Relaxed crystal structures

ScNi3Ga2 (P63/mmc), relaxed in r2SCAN:
{"group": "P6_3/mmc", "cell": {"a": 4.047, "c": 11.338}, "sites": [["Sc", "2b", 0, 0, 0.25], ["Ni", "2a", 0, 0, 0], ["Ni", "4f", "1/3", "2/3", 0.1293], ["Ga", "4f", "1/3", "2/3", 0.586]]}

Sc3Ni2Si3 (Cmcm), relaxed in PBEsol:
{"group": "Cmcm", "cell": {"a": 3.942, "b": 9.577, "c": 12.97}, "sites": [["Sc", "4c", 0, 0.1392, 0.25], ["Sc", "8f", 0, 0.4179, 0.1116], ["Ni", "8f", 0, 0.2912, 0.5965], ["Si", "4c", 0, 0.841, 0.25], ["Si", "8f", 0, 0.1179, 0.0389]]}

Sc6Ni16Si7 (Fm-3m), relaxed in r2SCAN:
{"group": "Fm-3m", "cell": {"a": 11.354}, "sites": [["Sc", "24e", 0.2883, 0, 0], ["Ni", "32f", 0.1195, 0.1195, 0.1195], ["Ni", "32f", 0.3309, 0.3309, 0.3309], ["Si", "4a", 0, 0, 0], ["Si", "24d", 0, 0.25, 0.25]]}

Sc2Ni2In (P4/mbm), relaxed in r2SCAN:
{"group": "P4/mbm", "cell": {"a": 7.143, "c": 3.31}, "sites": [["Sc", "4g", 0.1706, 0.6706, 0], ["Ni", "4h", 0.3773, 0.8773, 0.5], ["In", "2b", 0, 0, 0.5]]}

Sc2Ni2In (Cmmm), relaxed in r2SCAN:
{"group": "Cmmm", "cell": {"a": 3.732, "b": 13.802, "c": 3.372}, "sites": [["Sc", "4i", 0, 0.1404, 0], ["Ni", "4j", 0, 0.3039, 0.5], ["In", "2c", 0.5, 0, 0.5]]}

ScNiGa2 (Cmcm), relaxed in r2SCAN:
{"group": "Cmcm", "cell": {"a": 4.007, "b": 9.518, "c": 6.415}, "sites": [["Sc", "4c", 0, 0.0749, 0.25], ["Ni", "4c", 0, 0.7931, 0.25], ["Ga", "8f", 0, 0.3619, 0.0504]]}

Sc6Ni16Ge7 (Fm-3m), relaxed in r2SCAN:
{"group": "Fm-3m", "cell": {"a": 11.553}, "sites": [["Sc", "24e", 0.2869, 0, 0], ["Ni", "32f", 0.12, 0.12, 0.12], ["Ni", "32f", 0.3306, 0.3306, 0.3306], ["Ge", "4a", 0, 0, 0], ["Ge", "24d", 0, 0.25, 0.25]]}

ScNi2Ga (P63/mmc), relaxed in r2SCAN:
{"group": "P6_3/mmc", "cell": {"a": 4.047, "c": 8.042}, "sites": [["Sc", "2c", "1/3", "2/3", 0.25], ["Ni", "4f", "1/3", "2/3", 0.5799], ["Ga", "2a", 0, 0, 0]]}
